Relaxed structures from a DFT study of a recoiling N atom in Si3N4; β-Si3N4 structure, on a threefold axis, bonded to 3 Si, 182-atom cell at 0 K, 22° from pointing at a bonded neighbour, on a line that passes 0.2 Å from the N atom 4.8 Å ahead

They can include metastable forms, forms that only their symmetry keeps from distorting, and reference structures, such as a clean host or a free molecule. Many lattices were held, and may come from another functional. Learned potentials proposed many of the starting structures, and made any amorphous part.

A supercell after a recoil (104 N and 78 Si atoms), relaxed in r2SCAN:
182
Lattice="11.4032 6.5836 0 11.4032 -6.5836 2.9051 7.6021 0 -11.6204" pbc="T T T"
N 16.26 2.27 -10.951
N 12.863 -0.124 -10.885
Si 10.061 1.235 -10.877
Si 13.039 1.599 -10.895
N 11.442 2.271 -10.89
Si 18.84 3.996 -10.883
N 20.428 4.691 -10.884
Si 15.415 2.84 -9.557
N 17.692 0.275 -9.452
N 13.869 2.077 -9.454
N 15.22 4.542 -9.518
N 11.455 -2.104 -9.429
N 14.265 -2.069 -9.418
N 19.07 -2.111 -9.372
Si 9.852 -1.447 -9.426
Si 17.48 -1.43 -9.433
Si 12.843 -1.064 -9.425
Si 20.453 -1.076 -9.443
N 10.014 0.284 -9.431
N 25.246 0.297 -9.421
N 21.473 2.054 -9.42
Si 23.06 2.764 -9.426
N 18.033 4.498 -9.434
Si 16.635 5.524 -9.44
N 16.344 2.557 -8.165
Si 16.846 -4.978 -7.99
N 15.262 -4.294 -7.977
N 20.069 -4.292 -7.969
Si 15.072 -2.574 -7.966
Si 22.633 -2.603 -7.993
N 16.701 -1.922 -7.953
N 24.197 -1.867 -7.985
N 12.855 -0.111 -7.979
N 20.503 -0.136 -7.987
N 28.082 -0.112 -7.989
Si 10.068 1.239 -7.988
Si 25.275 1.257 -7.976
Si 13.059 1.615 -7.976
Si 20.627 1.615 -7.968
N 11.446 2.271 -7.999
N 23.878 2.277 -7.978
Si 18.814 3.948 -7.975
N 20.418 4.659 -7.98
N 16.657 6.445 -7.974
Si 17.642 1.112 -7.914
N 19.02 2.228 -7.936
N 15.985 1.126 -7.49
Si 15.501 2.594 -6.565
N 17.684 -4.537 -6.524
Si 19.25 -3.795 -6.527
N 11.458 -2.101 -6.523
N 14.255 -2.079 -6.523
N 21.802 -2.112 -6.527
Si 17.573 -1.551 -6.495
Si 9.852 -1.445 -6.533
Si 25.034 -1.401 -6.538
Si 12.843 -1.058 -6.528
Si 20.484 -1.008 -6.517
N 10.013 0.288 -6.538
N 25.223 0.315 -6.528
N 21.495 2.046 -6.524
N 13.797 2.154 -6.514
Si 23.075 2.767 -6.521
N 15.263 4.406 -6.505
N 18.047 4.483 -6.516
Si 13.691 5.096 -6.524
Si 16.616 5.464 -6.522
N 18.028 0.098 -6.43
Si 16.839 -5.003 -5.066
N 12.478 -4.316 -5.066
N 15.255 -4.317 -5.076
N 20.072 -4.292 -5.09
Si 15.057 -2.603 -5.079
Si 22.648 -2.604 -5.066
N 9.035 -1.901 -5.071
N 16.674 -1.937 -5.068
N 24.216 -1.874 -5.086
N 5.261 -0.141 -5.078
N 12.871 -0.112 -5.076
N 20.542 -0.13 -5.05
Si 10.06 1.23 -5.078
Si 17.735 1.178 -5.057
Si 25.271 1.23 -5.062
Si 13.034 1.622 -5.076
Si 20.671 1.615 -5.063
N 16.324 2.211 -5.05
N 8.662 2.257 -5.09
N 11.432 2.269 -5.057
N 19.08 2.264 -5.05
Si 11.249 3.984 -5.062
Si 18.848 3.98 -5.068
N 12.823 4.694 -5.066
N 19.071 -2.112 -3.689
N 17.684 -4.542 -3.625
Si 11.678 -3.821 -3.612
Si 19.261 -3.834 -3.631
N 6.644 -2.098 -3.614
N 11.468 -2.107 -3.612
N 14.259 -2.084 -3.631
N 21.844 -2.115 -3.612
Si 9.869 -1.442 -3.621
Si 17.478 -1.443 -3.607
Si 5.235 -1.086 -3.623
Si 12.85 -1.064 -3.627
Si 20.466 -1.083 -3.608
N 10.036 0.282 -3.627
N 17.674 0.268 -3.583
N 25.252 0.262 -3.621
N 6.274 2.045 -3.631
N 13.886 2.055 -3.622
N 21.499 2.054 -3.61
Si 15.488 2.738 -3.63
Si 7.856 2.753 -3.643
N 10.435 4.487 -3.615
N 15.263 4.456 -3.616
Si 13.671 5.13 -3.62
Si 13.878 -5.368 -2.171
Si 16.846 -5.005 -2.174
N 12.485 -4.327 -2.164
N 15.257 -4.321 -2.178
Si 7.45 -2.593 -2.162
Si 15.052 -2.604 -2.175
N 9.038 -1.894 -2.164
N 16.64 -1.901 -2.165
N 5.262 -0.131 -2.171
N 12.876 -0.122 -2.171
N 20.478 -0.128 -2.167
Si 10.073 1.235 -2.175
Si 17.677 1.236 -2.15
Si 5.437 1.591 -2.181
Si 13.052 1.606 -2.17
Si 20.653 1.6 -2.164
N 8.67 2.257 -2.202
N 11.455 2.273 -2.166
N 16.275 2.25 -2.156
N 19.062 2.272 -2.156
Si 11.245 3.989 -2.165
N 12.829 4.691 -2.165
Si 7.853 2.758 -0.767
N 13.845 -6.307 -0.711
N 10.087 -4.534 -0.715
Si 11.671 -3.827 -0.716
N 6.643 -2.091 -0.708
N 11.462 -2.11 -0.7
N 14.242 -2.101 -0.727
N 19.055 -2.112 -0.741
Si 9.87 -1.431 -0.713
Si 17.465 -1.435 -0.712
Si 5.236 -1.076 -0.716
Si 12.846 -1.071 -0.722
Si 20.442 -1.075 -0.714
N 2.418 0.291 -0.709
N 10.041 0.293 -0.718
N 17.646 0.288 -0.699
N 6.265 2.057 -0.733
N 13.879 2.054 -0.71
Si 15.463 2.757 -0.713
N 10.432 4.493 -0.718
N 15.255 4.474 -0.712
Si 13.661 5.144 -0.713
Si 13.869 -5.354 0.735
N 12.474 -4.322 0.739
N 15.251 -4.316 0.727
Si 7.453 -2.587 0.744
Si 15.046 -2.602 0.725
N 9.044 -1.899 0.742
N 16.624 -1.886 0.735
N 12.879 -0.125 0.734
N 20.465 -0.121 0.732
Si 10.063 1.247 0.742
Si 17.671 1.243 0.747
Si 13.038 1.605 0.74
Si 20.648 1.602 0.733
N 11.449 2.282 0.743
N 16.27 2.264 0.745
N 19.057 2.279 0.744
N 10.085 -4.529 2.184
Si 11.665 -3.827 2.186
N 14.232 -2.11 2.174
N 19.045 -2.106 2.16
Si 17.454 -1.428 2.188
Si 20.435 -1.071 2.184
